Relaxed surfaces of TaTi2O5N (I41md)

Miller indices refer to the conventional cell with roughly a = 3.8 Å, c = 29.3 Å. A slab's termination, or an adsorbate's site, needn't be the most stable one. Unless it was free, the lattice is the bulk crystal's, which may come from another functional.

A (103) slab (6 N, 30 O, 6 Ta and 12 Ti atoms), relaxed in r2SCAN with the first 18 atoms held:
54
Lattice="3.8336 0 0 -1.9168 15.7521 0 0 0 24.4415" pbc="T T F"
O 1.917 3.53 11.019
O 0 8.813 11.032
N 1.917 14.108 11.049
Ti 0 0.142 11.749
Ti 0 10.575 11.723
Ta 1.917 5.427 11.763
O 1.917 0.587 11.924
N 0 5.882 11.941
O 1.917 11.056 11.911
O 0 2.093 12.515
O 1.917 7.384 12.53
O 0 12.523 12.487
Ti 1.917 2.35 12.615
Ti 0 7.668 12.642
Ta 1.917 12.953 12.655
O 1.917 4.297 13.379
O 0 9.62 13.407
O 1.917 14.91 13.423
N 1.917 15.646 7.448
O 1.917 5.035 7.469
O 0 10.327 7.521
N 0 7.362 7.919
O 1.917 2.074 8.156
Ta 1.917 6.756 8.203
O 1.917 12.498 8.184
Ti 0 1.483 8.258
Ti 0 11.932 8.331
O 0 3.576 8.928
Ti 1.917 3.792 8.938
Ti 0 9.072 8.917
O 0 13.966 8.851
Ta 1.917 14.458 8.945
O 1.917 8.716 9.022
O 1.917 5.849 9.829
O 0 0.616 9.861
O 0 11.088 9.875
O 1.917 2.108 14.542
O 0 7.415 14.573
N 1.917 12.668 14.639
Ta 1.917 4.071 15.43
N 0 4.558 15.438
Ti 0 9.235 15.424
Ti 1.917 14.556 15.462
O 1.917 9.744 15.551
O 0 14.959 15.558
Ti 1.917 1.157 16.062
Ti 0 6.427 16.09
O 0 0.688 16.227
Ta 1.917 11.737 16.2
O 1.917 5.947 16.356
O 0 11.182 16.417
O 1.917 2.797 16.89
O 0 8.142 16.874
O 1.917 13.427 17.035

A (100) slab (12 N, 60 O, 12 Ta and 24 Ti atoms), relaxed in r2SCAN:
108
Lattice="3.8336 0 0 0 29.3301 0 0 0 24.4839" pbc="T T F"
N 0 7.709 7.08
O 1.917 29.048 7.104
N 1.917 15.281 7.336
O 0 17.555 7.272
O 1.917 19.207 7.261
O 0 27.362 7.291
O 0 2.004 7.383
O 0 21.352 7.377
O 1.917 25.104 7.426
Ta 0 0.116 7.531
O 1.917 5.354 7.549
O 0 11.504 7.537
Ti 1.917 17.079 7.543
Ta 1.917 7.265 7.575
Ti 0 19.502 7.586
Ti 1.917 26.862 7.631
O 1.917 9.334 7.734
Ti 0 9.711 7.795
Ta 1.917 14.713 9.127
Ti 0 2.436 9.221
O 0 14.178 9.242
Ta 0 22.001 9.155
N 1.917 22.513 9.213
Ti 1.917 24.425 9.2
N 0 0.378 9.335
O 1.917 2.875 9.278
Ti 1.917 4.798 9.313
Ti 0 12.135 9.283
O 1.917 12.62 9.274
O 0 24.104 9.257
O 0 4.459 9.403
O 1.917 6.985 9.435
O 1.917 16.813 9.361
O 0 19.875 9.376
O 1.917 26.716 9.373
O 0 10.119 9.563
O 0 2.038 11.224
N 1.917 15.14 11.227
O 0 21.524 11.164
O 1.917 24.952 11.158
O 1.917 5.325 11.308
N 0 7.806 11.324
O 0 11.831 11.288
Ti 1.917 17.024 11.349
O 0 17.518 11.342
O 1.917 19.146 11.294
Ti 0 19.414 11.325
O 0 27.305 11.338
O 1.917 28.902 11.313
Ta 0 0.005 11.392
Ti 1.917 26.819 11.393
Ta 1.917 7.335 11.459
O 1.917 9.418 11.54
Ti 0 9.707 11.473
O 0 24.083 12.944
Ta 0 22 13.025
Ti 1.917 24.372 13.011
Ti 0 2.359 13.135
O 1.917 2.853 13.142
Ti 0 12.154 13.091
O 1.917 12.64 13.146
Ta 1.917 14.671 13.092
O 0 4.481 13.19
Ti 1.917 4.749 13.159
O 0 14.237 13.171
O 0 19.99 13.176
N 1.917 22.471 13.159
O 1.917 26.496 13.196
N 0 0.475 13.257
O 1.917 6.859 13.32
O 0 10.287 13.326
O 1.917 16.703 13.26
O 1.917 24.784 14.921
O 0 21.65 15.049
O 0 2.148 15.123
O 1.917 5.21 15.108
O 0 12.051 15.111
N 1.917 15.043 15.149
O 1.917 19.124 15.081
O 1.917 9.439 15.227
O 0 17.54 15.206
Ti 0 19.463 15.171
Ti 1.917 26.8 15.201
O 0 27.285 15.21
O 1.917 28.843 15.242
Ta 1.917 7.336 15.329
N 0 7.848 15.271
Ti 0 9.76 15.284
Ti 1.917 17.101 15.263
Ta 0 0.048 15.357
O 0 23.999 16.75
Ti 1.917 24.376 16.689
Ti 0 2.414 16.941
Ti 1.917 4.837 16.898
Ti 0 12.196 16.852
O 0 20.019 16.935
Ta 0 21.93 16.909
O 1.917 26.169 16.946
Ta 1.917 14.781 16.953
N 0 0.616 17.148
O 1.917 6.687 17.107
O 0 10.439 17.058
O 1.917 16.669 17.101
O 1.917 2.89 17.212
O 0 4.542 17.223
O 1.917 12.697 17.193
O 0 14.383 17.38
N 1.917 22.374 17.404

A (101) slab (6 N, 30 O, 6 Ta and 12 Ti atoms), relaxed in r2SCAN with the first 20 atoms held:
54
Lattice="3.8336 0 0 -1.9168 14.7898 0 0 0 25.8899" pbc="T T F"
O 0 1.587 10.837
O 1.917 4.753 11.251
Ta 1.917 6.774 11.515
N 0 7.258 11.579
O 1.917 8.858 11.788
Ti 0 9.161 11.827
O 0 11.239 12.099
N 1.917 14.529 12.529
Ti 0 1.642 12.778
O 1.917 2.116 12.84
O 0 3.72 13.049
Ti 1.917 3.993 13.085
O 1.917 6.068 13.356
O 0 9.387 13.79
Ti 0 11.264 14.035
O 1.917 11.775 14.102
O 0 13.338 14.306
Ta 1.917 13.796 14.366
O 0 1.09 14.639
O 1.917 4.256 15.052
N 0 7.743 7.279
O 1.917 5.345 7.449
Ta 1.917 7.221 7.709
O 1.917 9.288 8.111
Ti 0 9.668 8.221
O 0 11.476 8.295
N 0 0.341 8.67
O 1.917 2.63 8.826
Ti 0 2.082 9.07
Ti 1.917 4.507 9.136
O 0 4.269 9.217
O 1.917 6.72 9.533
O 0 9.797 10.038
Ti 0 11.796 10.148
O 1.917 12.269 10.21
O 0 13.818 10.423
Ta 1.917 14.332 10.402
Ta 1.917 6.311 15.393
N 0 6.796 15.477
O 1.917 8.398 15.615
Ti 0 8.683 15.706
O 0 10.901 15.922
N 1.917 13.969 16.381
Ti 0 1.229 16.691
O 1.917 1.644 16.693
Ti 1.917 3.672 16.759
O 0 3.24 17.018
O 1.917 5.453 17.148
O 0 9.097 17.615
Ti 0 10.846 17.695
O 1.917 11.332 18.079
Ta 1.917 13.484 18.137
O 0 0.53 18.515
O 0 13.002 18.499

A (102) slab (12 N, 60 O, 12 Ta and 24 Ti atoms), relaxed in r2SCAN with the first 42 atoms held:
108
Lattice="3.8336 0 0 0 30.3157 0 0 0 27.0347" pbc="T T F"
O 0 1.933 11.568
Ti 1.917 2.199 11.638
O 0 9.512 11.568
Ti 1.917 24.936 11.638
O 0 17.856 11.768
O 0 25.435 11.768
O 1.917 4.223 12.167
O 1.917 26.96 12.167
Ta 0 19.828 12.284
Ta 0 27.407 12.284
N 1.917 12.722 12.407
N 1.917 20.301 12.407
O 0 21.862 12.815
O 0 29.441 12.815
Ti 1.917 14.578 12.892
Ti 1.917 22.157 12.892
O 0 7.462 13.013
O 0 15.041 13.013
O 1.917 16.606 13.423
O 1.917 24.185 13.423
Ti 0 9.293 13.492
Ti 0 16.872 13.492
O 1.917 2.214 13.623
O 1.917 9.793 13.623
O 0 11.318 14.021
O 0 18.897 14.021
Ta 1.917 4.185 14.138
Ta 1.917 11.764 14.138
N 0 4.658 14.262
N 0 27.395 14.262
O 1.917 6.219 14.67
Ti 0 6.514 14.747
O 1.917 13.798 14.67
Ti 0 29.251 14.747
O 1.917 22.135 14.868
O 1.917 29.714 14.868
O 0 0.963 15.277
Ti 1.917 1.23 15.347
O 0 8.542 15.277
Ti 1.917 23.966 15.347
O 0 16.887 15.477
O 0 24.466 15.477
O 1.917 24.297 7.474
O 0 26.546 7.895
O 0 18.959 8.064
Ti 1.917 25.969 8.091
N 1.917 21.334 8.238
O 1.917 28.239 8.154
Ta 0 20.748 8.594
N 1.917 13.799 8.659
Ta 0 28.558 8.666
O 0 0.069 9.039
Ti 1.917 23.157 8.99
O 0 16.071 9.098
O 0 22.828 9.107
O 0 8.477 9.349
Ti 1.917 15.473 9.269
O 1.917 10.743 9.748
O 1.917 17.664 9.677
Ti 0 17.867 9.67
O 1.917 25.372 9.735
Ti 0 10.183 9.948
O 1.917 3.187 9.964
N 0 5.564 10.103
O 0 12.274 10.242
Ta 1.917 12.786 10.289
O 0 20.05 10.313
Ta 1.917 4.993 10.446
N 0 28.316 10.476
Ti 0 7.413 10.898
O 1.917 7.03 11.047
O 1.917 14.811 10.958
Ti 0 30.29 11.002
O 1.917 0.356 11.128
O 1.917 23.159 11.064
O 1.917 3.252 15.872
O 1.917 25.983 15.938
N 1.917 19.402 16.02
N 1.917 11.716 16.135
Ta 0 18.932 16.124
Ta 0 26.429 16.168
O 0 28.541 16.536
Ti 1.917 21.364 16.554
O 0 6.485 16.692
Ti 1.917 13.697 16.756
O 0 14.105 16.787
O 0 20.879 16.862
O 1.917 23.106 17.036
Ti 0 16.113 17.089
O 1.917 1.206 17.287
O 1.917 15.648 17.304
Ti 0 8.381 17.361
O 1.917 8.917 17.403
O 0 17.832 17.725
Ta 1.917 10.967 17.794
N 0 3.754 17.855
Ta 1.917 3.239 17.968
O 0 10.451 18.087
N 0 26.544 18.068
Ti 0 5.644 18.311
O 1.917 12.747 18.429
Ti 0 28.309 18.36
O 1.917 5.227 18.656
O 1.917 28.762 18.741
Ti 1.917 0.409 18.94
O 0 7.473 18.899
O 0 0.063 19.187
O 1.917 2.198 19.545
